Relaxed structures from a DFT study of an adlayer of atomic N on Al-terminated Al3Ti(110)

They can include metastable forms and reference structures, such as a clean host or a free molecule. Learned potentials proposed many of the starting structures, and made any amorphous part.

A slab (Al66N9Ti18), relaxed in rev-vdW-DF2 with the first 48 atoms held:
93
Lattice="10.842 0 0 -2.7105 12.9145 0 0 0 22.5" pbc="T T F"
Al 1.355 2.152 6
Al 4.066 2.152 6
Al 6.776 2.152 6
Al 9.487 2.152 6
Al -1.355 6.457 6
Al 1.355 6.457 6
Al 4.066 6.457 6
Al 6.776 6.457 6
Al -1.355 10.762 6
Al 1.355 10.762 6
Al 4.066 10.762 6
Al 6.776 10.762 6
Al 0 0 7.355
Ti 2.711 0 7.355
Al 5.421 0 7.355
Ti 8.132 0 7.355
Ti 0 4.305 7.355
Al 2.71 4.305 7.355
Ti 5.421 4.305 7.355
Al 8.132 4.305 7.355
Al 0 8.61 7.355
Ti 2.711 8.61 7.355
Al 5.421 8.61 7.355
Ti 8.131 8.61 7.355
Al 1.355 2.152 8.71
Al 4.066 2.152 8.71
Al 6.776 2.152 8.71
Al 9.487 2.152 8.71
Al -1.355 6.457 8.71
Al 1.355 6.457 8.71
Al 4.066 6.457 8.71
Al 6.776 6.457 8.71
Al -1.355 10.762 8.71
Al 1.355 10.762 8.71
Al 4.066 10.762 8.71
Al 6.776 10.762 8.71
Ti 0 0 10.066
Al 2.711 0 10.066
Ti 5.421 0 10.066
Al 8.132 0 10.066
Al 0 4.305 10.066
Ti 2.71 4.305 10.066
Al 5.421 4.305 10.066
Ti 8.132 4.305 10.066
Ti 0 8.61 10.066
Al 2.711 8.61 10.066
Ti 5.421 8.61 10.066
Al 8.131 8.61 10.066
Al 1.354 6.475 11.288
Al 3.942 2.137 11.387
Al 9.353 2.087 11.4
Al 1.24 2.17 11.402
Al 6.671 2.155 11.434
Al 4.081 6.522 11.39
Al -1.396 10.739 11.414
Al 4.063 10.724 11.397
Al 6.751 10.708 11.406
Al 1.345 10.827 11.424
Al 6.772 6.442 11.504
Al -1.331 6.523 11.5
Al 2.415 4.4 12.661
Ti 5.25 12.8 12.692
Ti 2.532 0.035 12.786
Al 5.183 0.118 12.813
Al 7.873 4.218 12.814
Ti 5.179 4.274 12.795
Ti 8.107 8.581 12.822
Al -0.082 8.848 12.799
Al 7.848 12.899 12.793
Ti -0.2 4.084 12.851
Al 5.377 8.649 12.866
Ti 2.607 8.51 12.958
N 3.871 1.427 13.244
N 1.319 2.916 13.291
N 6.495 2.967 13.297
N -1.003 7.338 13.595
Al 0.75 6.506 13.907
N 3.675 4.403 14.079
Al 1.22 10.716 14.145
Al 6.663 10.674 14.107
N -1.624 12.901 14.108
N 3.847 12.903 14.091
N 9.196 4.336 14.201
Al 3.965 10.917 14.228
Al 6.429 6.649 14.274
Al -1.46 10.958 14.348
Al 3.909 6.273 14.422
N 2.361 7.28 14.405
Al 3.168 2.621 14.54
Al 6.954 1.733 14.633
Al 8.871 6.149 14.706
Al 0.859 1.73 14.898
Al 9.287 2.59 15.027

A slab (Al66N12Ti18), relaxed in rev-vdW-DF2 with the first 48 atoms held:
96
Lattice="10.842 0 0 -2.7105 12.9145 0 0 0 22.5" pbc="T T F"
Al 1.355 2.152 6
Al 4.066 2.152 6
Al 6.776 2.152 6
Al 9.487 2.152 6
Al -1.355 6.457 6
Al 1.355 6.457 6
Al 4.066 6.457 6
Al 6.776 6.457 6
Al -1.355 10.762 6
Al 1.355 10.762 6
Al 4.066 10.762 6
Al 6.776 10.762 6
Al 0 0 7.355
Ti 2.711 0 7.355
Al 5.421 0 7.355
Ti 8.132 0 7.355
Ti 0 4.305 7.355
Al 2.71 4.305 7.355
Ti 5.421 4.305 7.355
Al 8.132 4.305 7.355
Al 0 8.61 7.355
Ti 2.711 8.61 7.355
Al 5.421 8.61 7.355
Ti 8.131 8.61 7.355
Al 1.355 2.152 8.71
Al 4.066 2.152 8.71
Al 6.776 2.152 8.71
Al 9.487 2.152 8.71
Al -1.355 6.457 8.71
Al 1.355 6.457 8.71
Al 4.066 6.457 8.71
Al 6.776 6.457 8.71
Al -1.355 10.762 8.71
Al 1.355 10.762 8.71
Al 4.066 10.762 8.71
Al 6.776 10.762 8.71
Ti 0 0 10.066
Al 2.711 0 10.066
Ti 5.421 0 10.066
Al 8.132 0 10.066
Al 0 4.305 10.066
Ti 2.71 4.305 10.066
Al 5.421 4.305 10.066
Ti 8.132 4.305 10.066
Ti 0 8.61 10.066
Al 2.711 8.61 10.066
Ti 5.421 8.61 10.066
Al 8.131 8.61 10.066
Al 3.924 2.134 11.418
Al 9.345 2.133 11.419
Al 1.217 2.194 11.416
Al 6.638 2.194 11.415
Al 1.248 6.391 11.411
Al 6.668 6.392 11.41
Al 3.963 6.475 11.393
Al 9.385 6.476 11.393
Al -1.383 10.682 11.469
Al 4.038 10.681 11.471
Al 1.333 10.829 11.468
Al 6.754 10.829 11.468
Al 5.199 0.086 12.772
Al 10.62 0.085 12.77
Ti -0.184 4.313 12.767
Al 2.471 4.287 12.794
Ti 5.238 4.314 12.767
Al 7.892 4.29 12.797
Al -0.216 8.517 12.771
Al 5.205 8.514 12.77
Ti 2.509 8.55 12.758
Ti 7.931 8.553 12.759
Ti -0.163 12.888 12.786
Ti 5.256 12.889 12.787
N 3.838 7.252 13.228
N 9.259 7.253 13.229
N 3.818 1.349 13.258
N 9.239 1.348 13.26
N 1.103 2.995 13.255
N 6.526 2.997 13.254
N 1.091 0.068 14.11
N 6.512 0.071 14.113
N 3.814 4.313 14.118
N 9.235 4.313 14.12
N 1.085 8.602 14.133
N 6.506 8.601 14.132
Al 1.129 10.5 14.518
Al 6.549 10.5 14.517
Al -1.593 11.129 14.632
Al 3.828 11.132 14.637
Al 1.121 1.864 14.839
Al 6.544 1.868 14.84
Al 3.828 2.495 14.834
Al 9.248 2.495 14.835
Al 3.827 6.134 14.807
Al 9.25 6.135 14.808
Al 1.099 6.832 14.929
Al 6.52 6.833 14.929

A slab (Al66N12Ti18), relaxed in rev-vdW-DF2 with the first 48 atoms held:
96
Lattice="10.842 0 0 -2.7105 12.9145 0 0 0 22.5" pbc="T T F"
Al 1.355 2.152 6
Al 4.066 2.152 6
Al 6.776 2.152 6
Al 9.487 2.152 6
Al -1.355 6.457 6
Al 1.355 6.457 6
Al 4.066 6.457 6
Al 6.776 6.457 6
Al -1.355 10.762 6
Al 1.355 10.762 6
Al 4.066 10.762 6
Al 6.776 10.762 6
Al 0 0 7.355
Ti 2.711 0 7.355
Al 5.421 0 7.355
Ti 8.132 0 7.355
Ti 0 4.305 7.355
Al 2.71 4.305 7.355
Ti 5.421 4.305 7.355
Al 8.132 4.305 7.355
Al 0 8.61 7.355
Ti 2.711 8.61 7.355
Al 5.421 8.61 7.355
Ti 8.131 8.61 7.355
Al 1.355 2.152 8.71
Al 4.066 2.152 8.71
Al 6.776 2.152 8.71
Al 9.487 2.152 8.71
Al -1.355 6.457 8.71
Al 1.355 6.457 8.71
Al 4.066 6.457 8.71
Al 6.776 6.457 8.71
Al -1.355 10.762 8.71
Al 1.355 10.762 8.71
Al 4.066 10.762 8.71
Al 6.776 10.762 8.71
Ti 0 0 10.066
Al 2.711 0 10.066
Ti 5.421 0 10.066
Al 8.132 0 10.066
Al 0 4.305 10.066
Ti 2.71 4.305 10.066
Al 5.421 4.305 10.066
Ti 8.132 4.305 10.066
Ti 0 8.61 10.066
Al 2.711 8.61 10.066
Ti 5.421 8.61 10.066
Al 8.131 8.61 10.066
Al 1.308 6.462 11.341
Al 9.345 6.516 11.328
Al 6.801 10.802 11.333
Al 3.922 2.14 11.382
Al 9.351 2.105 11.39
Al 6.645 2.162 11.38
Al 4.001 6.434 11.375
Al 1.189 2.226 11.483
Al 6.715 6.365 11.493
Al 4.084 10.684 11.531
Al 1.318 10.816 11.472
Al -1.321 10.566 11.563
Ti 2.547 0.091 12.692
Ti 2.553 8.552 12.718
Ti 7.908 8.665 12.735
Al 2.492 12.91 12.737
Ti 7.965 0.053 12.797
Al 7.963 4.147 12.835
Al 2.433 4.229 12.764
Ti 5.284 4.236 12.81
Al 5.297 8.318 12.87
Al 7.946 12.802 12.851
Ti -0.153 4.774 12.958
N 3.885 1.346 13.237
N 9.39 1.275 13.211
N 6.585 2.904 13.24
N 3.768 7.178 13.207
N 0.907 3.135 13.288
Al -0.219 8.034 13.355
N -1.44 9.532 13.515
Al 6.197 10.579 13.869
N 6.486 0.127 14.118
N 3.757 4.205 14.089
N 9.227 4.116 14.232
N -1.523 12.671 14.178
Al 6.628 6.471 14.291
N 1.398 8.595 14.264
Al 10.153 2.514 14.374
N -0.162 6.406 14.419
Al -0.877 10.959 14.582
Al 6.123 1.848 14.733
Al 4.039 6.007 14.731
Al 1.548 10.384 14.816
Al 3.931 11.279 14.784
Al 3.652 2.442 14.853
Al 9.019 5.814 14.94
Al 1.563 6.835 14.973
Al 1.33 1.355 15.268

A slab (Al66N12Ti18), relaxed in rev-vdW-DF2 with the first 48 atoms held:
96
Lattice="10.842 0 0 -2.7105 12.9145 0 0 0 22.5" pbc="T T F"
Al 1.355 2.152 6
Al 4.066 2.152 6
Al 6.776 2.152 6
Al 9.487 2.152 6
Al -1.355 6.457 6
Al 1.355 6.457 6
Al 4.066 6.457 6
Al 6.776 6.457 6
Al -1.355 10.762 6
Al 1.355 10.762 6
Al 4.066 10.762 6
Al 6.776 10.762 6
Al 0 0 7.355
Ti 2.711 0 7.355
Al 5.421 0 7.355
Ti 8.132 0 7.355
Ti 0 4.305 7.355
Al 2.71 4.305 7.355
Ti 5.421 4.305 7.355
Al 8.132 4.305 7.355
Al 0 8.61 7.355
Ti 2.711 8.61 7.355
Al 5.421 8.61 7.355
Ti 8.131 8.61 7.355
Al 1.355 2.152 8.71
Al 4.066 2.152 8.71
Al 6.776 2.152 8.71
Al 9.487 2.152 8.71
Al -1.355 6.457 8.71
Al 1.355 6.457 8.71
Al 4.066 6.457 8.71
Al 6.776 6.457 8.71
Al -1.355 10.762 8.71
Al 1.355 10.762 8.71
Al 4.066 10.762 8.71
Al 6.776 10.762 8.71
Ti 0 0 10.066
Al 2.711 0 10.066
Ti 5.421 0 10.066
Al 8.132 0 10.066
Al 0 4.305 10.066
Ti 2.71 4.305 10.066
Al 5.421 4.305 10.066
Ti 8.132 4.305 10.066
Ti 0 8.61 10.066
Al 2.711 8.61 10.066
Ti 5.421 8.61 10.066
Al 8.131 8.61 10.066
Al 6.778 6.428 11.341
Al 1.355 10.789 11.34
Al 3.87 2.127 11.371
Al 9.29 2.133 11.384
Al 1.156 2.178 11.378
Al 6.583 2.169 11.377
Al 9.478 6.489 11.386
Al 4.058 10.729 11.386
Al 1.353 6.41 11.456
Al 4.095 6.563 11.477
Al -1.328 10.656 11.475
Al 6.774 10.812 11.459
Al 5.109 0.087 12.749
Ti 2.461 0.042 12.797
Ti 7.867 0.034 12.779
Al 10.518 0.104 12.774
Al 2.393 4.212 12.769
Al 7.815 4.203 12.753
Ti -0.267 4.276 12.779
Ti 5.175 4.254 12.797
Al -0.07 8.437 12.755
Al 5.352 8.785 12.755
Ti 8.066 8.553 13.017
Ti 2.647 8.664 13.017
N 3.761 1.387 13.215
N 9.17 1.406 13.228
N 1.049 2.914 13.214
N 6.463 2.9 13.229
N 4.371 7.316 13.544
N -1.048 9.907 13.545
Al 6.169 6.522 14.001
Al 0.75 10.695 14.006
N 1.007 0.048 14.116
N 3.724 4.258 14.115
N 9.107 4.318 14.114
N 3.692 12.899 14.114
Al 1.021 6.548 14.268
Al 6.443 10.67 14.27
Al 9.326 6.197 14.432
N 7.816 7.269 14.414
N 2.399 9.95 14.413
Al 3.91 11.019 14.435
Al 3.51 6.068 14.719
Al -1.913 11.153 14.715
Al 6.433 1.81 14.858
Al 1.001 1.866 14.851
Al 3.718 2.445 14.855
Al 9.139 2.489 14.854

A slab (Al66N12Ti18), relaxed in rev-vdW-DF2 with the first 48 atoms held:
96
Lattice="10.842 0 0 -2.7105 12.9145 0 0 0 22.5" pbc="T T F"
Al 1.355 2.152 6
Al 4.066 2.152 6
Al 6.776 2.152 6
Al 9.487 2.152 6
Al -1.355 6.457 6
Al 1.355 6.457 6
Al 4.066 6.457 6
Al 6.776 6.457 6
Al -1.355 10.762 6
Al 1.355 10.762 6
Al 4.066 10.762 6
Al 6.776 10.762 6
Al 0 0 7.355
Ti 2.711 0 7.355
Al 5.421 0 7.355
Ti 8.132 0 7.355
Ti 0 4.305 7.355
Al 2.71 4.305 7.355
Ti 5.421 4.305 7.355
Al 8.132 4.305 7.355
Al 0 8.61 7.355
Ti 2.711 8.61 7.355
Al 5.421 8.61 7.355
Ti 8.131 8.61 7.355
Al 1.355 2.152 8.71
Al 4.066 2.152 8.71
Al 6.776 2.152 8.71
Al 9.487 2.152 8.71
Al -1.355 6.457 8.71
Al 1.355 6.457 8.71
Al 4.066 6.457 8.71
Al 6.776 6.457 8.71
Al -1.355 10.762 8.71
Al 1.355 10.762 8.71
Al 4.066 10.762 8.71
Al 6.776 10.762 8.71
Ti 0 0 10.066
Al 2.711 0 10.066
Ti 5.421 0 10.066
Al 8.132 0 10.066
Al 0 4.305 10.066
Ti 2.71 4.305 10.066
Al 5.421 4.305 10.066
Ti 8.132 4.305 10.066
Ti 0 8.61 10.066
Al 2.711 8.61 10.066
Ti 5.421 8.61 10.066
Al 8.131 8.61 10.066
Al 4.031 2.105 11.328
Al 9.485 2.143 11.419
Al 6.742 2.205 11.367
Al 1.289 6.422 11.391
Al 6.75 6.436 11.417
Al 4.012 6.488 11.448
Al -1.492 10.697 11.371
Al 1.22 10.758 11.372
Al 3.955 10.762 11.44
Al 6.614 10.781 11.4
Al 1.348 2.197 11.471
Al 9.431 6.479 11.48
Al 7.859 4.302 12.715
Al -0.266 8.584 12.667
Al 7.856 12.715 12.713
Ti 7.967 0.29 12.764
Ti -0.111 4.266 12.804
Al 2.529 4.54 12.823
Ti 2.524 8.605 12.813
Ti 7.894 8.734 12.76
Ti -0.252 12.774 12.795
Al 2.45 12.77 12.786
Al 5.171 8.649 12.865
N -1.49 9.951 13.248
N 1.124 11.483 13.249
N 9.525 1.31 13.331
N 3.808 9.952 13.291
N 1.422 2.963 13.504
Ti 5.173 4.302 13.47
Al 3.268 2.181 13.856
N 9.201 4.182 14.062
N 0.993 8.557 14.058
N -1.704 12.807 14.128
N 3.739 12.912 14.142
N 6.519 8.546 14.203
Al 3.67 6.459 14.293
Al 1.054 6.665 14.471
Al 6.834 6.696 14.528
Al 0.389 1.661 14.56
N 4.865 2.735 14.562
Al 4.252 11.173 14.642
Al 6.428 1.803 14.729
N 5.3 5.736 14.726
Al 9.337 5.984 14.675
Al 0.641 10.312 14.684
Al 8.884 2.493 14.893
Al -1.815 11.036 14.875
Al 6.594 10.252 15.071

A slab (Al66N15Ti18), relaxed in rev-vdW-DF2 with the first 48 atoms held:
99
Lattice="10.842 0 0 -2.7105 12.9145 0 0 0 22.5" pbc="T T F"
Al 1.355 2.152 6
Al 4.066 2.152 6
Al 6.776 2.152 6
Al 9.487 2.152 6
Al -1.355 6.457 6
Al 1.355 6.457 6
Al 4.066 6.457 6
Al 6.776 6.457 6
Al -1.355 10.762 6
Al 1.355 10.762 6
Al 4.066 10.762 6
Al 6.776 10.762 6
Al 0 0 7.355
Ti 2.711 0 7.355
Al 5.421 0 7.355
Ti 8.132 0 7.355
Ti 0 4.305 7.355
Al 2.71 4.305 7.355
Ti 5.421 4.305 7.355
Al 8.132 4.305 7.355
Al 0 8.61 7.355
Ti 2.711 8.61 7.355
Al 5.421 8.61 7.355
Ti 8.131 8.61 7.355
Al 1.355 2.152 8.71
Al 4.066 2.152 8.71
Al 6.776 2.152 8.71
Al 9.487 2.152 8.71
Al -1.355 6.457 8.71
Al 1.355 6.457 8.71
Al 4.066 6.457 8.71
Al 6.776 6.457 8.71
Al -1.355 10.762 8.71
Al 1.355 10.762 8.71
Al 4.066 10.762 8.71
Al 6.776 10.762 8.71
Ti 0 0 10.066
Al 2.711 0 10.066
Ti 5.421 0 10.066
Al 8.132 0 10.066
Al 0 4.305 10.066
Ti 2.71 4.305 10.066
Al 5.421 4.305 10.066
Ti 8.132 4.305 10.066
Ti 0 8.61 10.066
Al 2.711 8.61 10.066
Ti 5.421 8.61 10.066
Al 8.131 8.61 10.066
Al 3.954 2.125 11.409
Al 9.362 2.122 11.417
Al 1.221 2.197 11.396
Al 6.654 2.183 11.419
Al 1.259 6.379 11.386
Al 6.681 6.39 11.395
Al 3.993 6.486 11.399
Al 9.412 6.488 11.4
Al -1.47 10.702 11.393
Al 3.975 10.738 11.428
Al 1.239 10.783 11.391
Al 6.657 10.826 11.405
Ti 7.956 0.017 12.754
Al 10.631 0.042 12.789
Ti -0.14 4.306 12.768
Al 2.507 4.265 12.783
Ti 5.286 4.315 12.772
Al 7.93 4.271 12.795
Ti 2.546 8.586 12.822
Ti -0.121 12.886 12.813
Al -0.251 8.585 12.907
Ti 7.945 8.615 12.851
Al 2.477 12.895 12.895
Al 5.175 8.606 12.963
N 3.861 1.383 13.219
N 1.133 2.961 13.246
N 3.856 7.197 13.207
N 9.258 7.201 13.202
N -1.54 10.014 13.206
N 3.839 9.99 13.245
N 1.178 11.48 13.216
N 9.257 1.32 13.269
N 6.557 2.981 13.27
N 1.14 0.012 14.124
N 3.843 4.287 14.109
N 9.275 4.278 14.115
N 6.582 0.022 14.164
N 1.144 8.592 14.204
N 6.569 8.586 14.262
Al 1.155 1.835 14.846
Al 3.86 2.483 14.817
Al 9.304 2.476 14.84
Al 3.866 6.097 14.798
Al 9.297 6.1 14.794
Al 1.113 10.442 14.843
Al -1.645 11.102 14.804
Al 4 11.112 14.809
Al 6.598 1.839 14.851
Al 1.145 6.791 14.951
Al 6.574 6.75 14.953
Al 6.591 10.404 14.98

A slab (Al66N15Ti18), relaxed in rev-vdW-DF2 with the first 48 atoms held:
99
Lattice="10.842 0 0 -2.7105 12.9145 0 0 0 22.5" pbc="T T F"
Al 1.355 2.152 6
Al 4.066 2.152 6
Al 6.776 2.152 6
Al 9.487 2.152 6
Al -1.355 6.457 6
Al 1.355 6.457 6
Al 4.066 6.457 6
Al 6.776 6.457 6
Al -1.355 10.762 6
Al 1.355 10.762 6
Al 4.066 10.762 6
Al 6.776 10.762 6
Al 0 0 7.355
Ti 2.711 0 7.355
Al 5.421 0 7.355
Ti 8.132 0 7.355
Ti 0 4.305 7.355
Al 2.71 4.305 7.355
Ti 5.421 4.305 7.355
Al 8.132 4.305 7.355
Al 0 8.61 7.355
Ti 2.711 8.61 7.355
Al 5.421 8.61 7.355
Ti 8.131 8.61 7.355
Al 1.355 2.152 8.71
Al 4.066 2.152 8.71
Al 6.776 2.152 8.71
Al 9.487 2.152 8.71
Al -1.355 6.457 8.71
Al 1.355 6.457 8.71
Al 4.066 6.457 8.71
Al 6.776 6.457 8.71
Al -1.355 10.762 8.71
Al 1.355 10.762 8.71
Al 4.066 10.762 8.71
Al 6.776 10.762 8.71
Ti 0 0 10.066
Al 2.711 0 10.066
Ti 5.421 0 10.066
Al 8.132 0 10.066
Al 0 4.305 10.066
Ti 2.71 4.305 10.066
Al 5.421 4.305 10.066
Ti 8.132 4.305 10.066
Ti 0 8.61 10.066
Al 2.711 8.61 10.066
Ti 5.421 8.61 10.066
Al 8.131 8.61 10.066
Al 3.955 2.121 11.411
Al 9.365 2.139 11.404
Al 1.225 2.199 11.394
Al 6.652 2.191 11.411
Al 1.258 6.376 11.383
Al 6.679 6.391 11.395
Al 3.99 6.486 11.4
Al 9.405 6.474 11.392
Al -1.465 10.698 11.396
Al 3.979 10.737 11.441
Al 1.246 10.783 11.388
Al 6.657 10.829 11.412
Ti 7.955 0.067 12.715
Al 10.631 0.058 12.779
Ti -0.134 4.308 12.773
Al 2.512 4.258 12.781
Ti 5.293 4.318 12.778
Al 7.932 4.266 12.794
Ti 2.545 8.595 12.829
Ti -0.123 12.879 12.817
Al -0.256 8.539 12.856
Ti 7.948 8.619 12.855
Al 2.482 12.873 12.912
Al 5.176 8.596 12.969
N 3.865 1.367 13.218
N 1.139 2.959 13.247
N 3.846 7.194 13.208
N 9.234 7.185 13.195
N -1.511 10.005 13.213
N 1.189 11.466 13.226
N 9.269 1.338 13.26
N 6.556 2.974 13.27
N 3.842 9.981 13.277
N 1.132 0.01 14.123
N 3.845 4.274 14.107
N 9.276 4.271 14.112
N 6.6 0.018 14.168
N 1.115 8.567 14.184
N 6.573 8.557 14.267
Al 4.2 11.141 14.734
Al 1.163 1.836 14.846
Al 3.87 2.472 14.812
Al 9.31 2.476 14.84
Al 3.86 6.086 14.797
Al 9.286 6.088 14.793
Al 0.87 10.388 14.772
Al -1.706 11.11 14.804
Al 6.603 1.84 14.861
Al 6.571 6.71 14.934
Al 1.129 6.756 14.921
Al 6.646 10.335 15.045

A slab (Al66N15Ti18), relaxed in rev-vdW-DF2 with the first 48 atoms held:
99
Lattice="10.842 0 0 -2.7105 12.9145 0 0 0 22.5" pbc="T T F"
Al 1.355 2.152 6
Al 4.066 2.152 6
Al 6.776 2.152 6
Al 9.487 2.152 6
Al -1.355 6.457 6
Al 1.355 6.457 6
Al 4.066 6.457 6
Al 6.776 6.457 6
Al -1.355 10.762 6
Al 1.355 10.762 6
Al 4.066 10.762 6
Al 6.776 10.762 6
Al 0 0 7.355
Ti 2.711 0 7.355
Al 5.421 0 7.355
Ti 8.132 0 7.355
Ti 0 4.305 7.355
Al 2.71 4.305 7.355
Ti 5.421 4.305 7.355
Al 8.132 4.305 7.355
Al 0 8.61 7.355
Ti 2.711 8.61 7.355
Al 5.421 8.61 7.355
Ti 8.131 8.61 7.355
Al 1.355 2.152 8.71
Al 4.066 2.152 8.71
Al 6.776 2.152 8.71
Al 9.487 2.152 8.71
Al -1.355 6.457 8.71
Al 1.355 6.457 8.71
Al 4.066 6.457 8.71
Al 6.776 6.457 8.71
Al -1.355 10.762 8.71
Al 1.355 10.762 8.71
Al 4.066 10.762 8.71
Al 6.776 10.762 8.71
Ti 0 0 10.066
Al 2.711 0 10.066
Ti 5.421 0 10.066
Al 8.132 0 10.066
Al 0 4.305 10.066
Ti 2.71 4.305 10.066
Al 5.421 4.305 10.066
Ti 8.132 4.305 10.066
Ti 0 8.61 10.066
Al 2.711 8.61 10.066
Ti 5.421 8.61 10.066
Al 8.131 8.61 10.066
Al 3.928 2.149 11.401
Al 9.358 2.125 11.409
Al 1.211 2.176 11.411
Al 6.642 2.218 11.395
Al 1.265 6.378 11.41
Al 6.704 6.407 11.398
Al 4.007 6.517 11.395
Al 9.456 6.464 11.377
Al -1.453 10.709 11.385
Al 3.94 10.744 11.364
Al 6.703 10.733 11.436
Al 1.237 10.812 11.429
Ti -0.194 4.26 12.71
Ti 5.24 4.273 12.713
Al 5.171 0.124 12.778
Al 2.483 4.286 12.784
Al -0.317 8.547 12.85
Ti 2.535 8.589 12.821
Ti 5.276 12.904 12.817
Al 10.617 0.022 12.92
Al 7.908 4.351 12.85
Al 5.169 8.747 12.9
Ti -0.144 12.861 12.877
N 3.804 1.431 13.23
N 9.264 1.398 13.229
N 1.147 2.981 13.244
N 3.923 7.268 13.175
N 3.816 10.076 13.181
N 6.586 11.549 13.222
N 6.564 3 13.252
Ti 7.949 7.976 13.264
N 1.278 11.535 13.252
N 6.52 0.071 14.124
N 9.296 4.234 14.134
N 3.849 4.354 14.098
N 1.154 0.088 14.238
N 1.098 8.627 14.15
N 6.355 8.789 14.316
Al 7.049 10.448 14.639
Al 3.334 11.2 14.63
Al -1.218 5.992 14.749
N 8.017 6.814 14.747
Al 6.564 1.876 14.844
Al 3.859 2.55 14.816
Al 9.291 2.459 14.837
Al 3.773 6.166 14.75
Al 0.928 10.421 14.85
Al 1.177 1.926 14.863
Al 1.198 6.849 14.932
Al -1.468 11.294 15.138
Al 6.26 7.126 15.222

A slab (Al66N15Ti18), relaxed in rev-vdW-DF2 with the first 48 atoms held:
99
Lattice="10.842 0 0 -2.7105 12.9145 0 0 0 22.5" pbc="T T F"
Al 1.355 2.152 6
Al 4.066 2.152 6
Al 6.776 2.152 6
Al 9.487 2.152 6
Al -1.355 6.457 6
Al 1.355 6.457 6
Al 4.066 6.457 6
Al 6.776 6.457 6
Al -1.355 10.762 6
Al 1.355 10.762 6
Al 4.066 10.762 6
Al 6.776 10.762 6
Al 0 0 7.355
Ti 2.711 0 7.355
Al 5.421 0 7.355
Ti 8.132 0 7.355
Ti 0 4.305 7.355
Al 2.71 4.305 7.355
Ti 5.421 4.305 7.355
Al 8.132 4.305 7.355
Al 0 8.61 7.355
Ti 2.711 8.61 7.355
Al 5.421 8.61 7.355
Ti 8.131 8.61 7.355
Al 1.355 2.152 8.71
Al 4.066 2.152 8.71
Al 6.776 2.152 8.71
Al 9.487 2.152 8.71
Al -1.355 6.457 8.71
Al 1.355 6.457 8.71
Al 4.066 6.457 8.71
Al 6.776 6.457 8.71
Al -1.355 10.762 8.71
Al 1.355 10.762 8.71
Al 4.066 10.762 8.71
Al 6.776 10.762 8.71
Ti 0 0 10.066
Al 2.711 0 10.066
Ti 5.421 0 10.066
Al 8.132 0 10.066
Al 0 4.305 10.066
Ti 2.71 4.305 10.066
Al 5.421 4.305 10.066
Ti 8.132 4.305 10.066
Ti 0 8.61 10.066
Al 2.711 8.61 10.066
Ti 5.421 8.61 10.066
Al 8.131 8.61 10.066
Al 3.907 2.092 11.397
Al 6.614 2.14 11.359
Al 9.346 2.089 11.38
Al 1.238 2.16 11.425
Al 1.27 6.454 11.412
Al 3.967 6.514 11.419
Al 9.36 6.631 11.434
Al -1.391 10.702 11.388
Al 1.303 10.814 11.392
Al 4.032 10.765 11.383
Al 6.772 10.797 11.449
Al 6.662 6.444 11.501
Al 5.216 0.024 12.738
Al 7.813 4.089 12.728
Ti 2.697 8.726 12.706
Al 10.625 0.029 12.834
Ti -0.231 4.331 12.827
Al -0.274 8.619 12.776
Ti -0.168 12.847 12.764
Ti 5.306 12.898 12.844
Al 2.397 4.295 12.911
Ti 5.183 4.331 12.88
Al 5.538 8.865 12.876
N 9.25 1.396 13.238
N 6.439 2.837 13.163
N 1.041 2.928 13.218
N 1.057 5.707 13.23
N 3.96 10.013 13.245
N 1.214 11.61 13.206
N 6.723 5.626 13.32
N 9.241 7.392 13.286
N 1.183 8.685 14.03
N 6.493 0.037 14.095
N 9.133 4.282 14.127
N 1.123 0.014 14.164
N 3.753 4.205 14.236
Al 8.464 6.025 14.322
Ti 8.015 8.619 14.408
Al 1.52 6.92 14.55
Al 6.46 10.986 14.636
Al 5.96 6.791 14.72
Al 1.182 1.837 14.803
Al 6.415 1.806 14.802
Al 1.171 10.481 14.789
Al 3.83 11.164 14.832
Al 3.796 2.382 14.912
Al 9.168 2.461 14.868
Al -1.293 11.259 15.021
Al 3.703 5.859 15.206
N 8.031 10.31 15.267
N 7.594 7.174 15.488
